Relaxed surfaces of In2BiO3F3 (P2/c)

Miller indices refer to the conventional cell with roughly a = 16.3 Å, b = 5.7 Å, c = 5.5 Å, beta = 101.3°. A slab's termination, or an adsorbate's site, needn't be the most stable one. Unless it was free, the lattice is the bulk crystal's, which may come from another functional.

A (010) slab (8 Bi, 24 F, 16 In and 24 O atoms), relaxed in r2SCAN:
72
Lattice="5.4598 0 0 -2.2823 16.0524 0 0 0 25.2248" pbc="T T F"
F 5.209 1.008 7.321
F 2.602 4.316 7.303
F 3.306 11.737 7.303
F 0.698 15.045 7.321
F -0.818 6.712 7.517
F 1.266 9.34 7.517
Bi 1.057 2.716 8.507
Bi -0.609 13.336 8.507
In 4.095 0 8.719
In 3.442 5.449 8.767
In 0.224 8.026 8.803
In 2.465 10.604 8.767
O 1.835 6.733 9.345
O 4.072 9.319 9.345
O 2.66 1.386 9.48
O -0.54 4.052 9.472
O 0.988 12.001 9.472
O 3.248 14.666 9.48
O -0.059 1.388 9.996
O 2.167 4.033 10.027
O 3.741 12.019 10.027
O 0.506 14.664 9.996
O -0.908 6.71 10.229
O 1.356 9.343 10.229
In 1.365 0 10.733
In 0.717 5.43 10.758
In 2.954 8.026 10.797
In -0.269 10.623 10.758
Bi 3.778 2.723 10.994
Bi 2.129 13.329 10.994
F 1.823 6.741 12.067
F 4.085 9.312 12.067
F 2.123 1.258 12.227
F -1.675 14.795 12.227
F 0.014 4.199 12.275
F 0.434 11.854 12.275
F 4.853 1.258 12.998
F 2.744 4.199 12.95
F 3.164 11.854 12.95
F 1.055 14.795 12.998
F -0.907 6.741 13.158
F 1.355 9.312 13.158
Bi 1.048 2.723 14.231
Bi -0.6 13.329 14.231
In 0.224 8.026 14.428
In 4.095 0 14.491
In 3.447 5.43 14.467
In 2.461 10.623 14.467
O 1.822 6.71 14.995
O 4.086 9.343 14.995
O 2.671 1.388 15.229
O -0.563 4.033 15.197
O 1.011 12.019 15.197
O 3.236 14.664 15.229
O -0.07 1.386 15.745
O 0.518 14.666 15.745
O 2.19 4.052 15.753
O 3.718 12.001 15.753
O -0.895 6.733 15.879
O 1.342 9.319 15.879
In 2.954 8.026 16.422
In 1.365 0 16.505
In 0.712 5.449 16.457
In -0.264 10.604 16.457
Bi 3.787 2.716 16.718
Bi 2.121 13.336 16.718
F 1.912 6.712 17.708
F 3.995 9.34 17.708
F 2.479 1.008 17.904
F -0.128 4.316 17.922
F 0.576 11.737 17.922
F -2.032 15.045 17.904
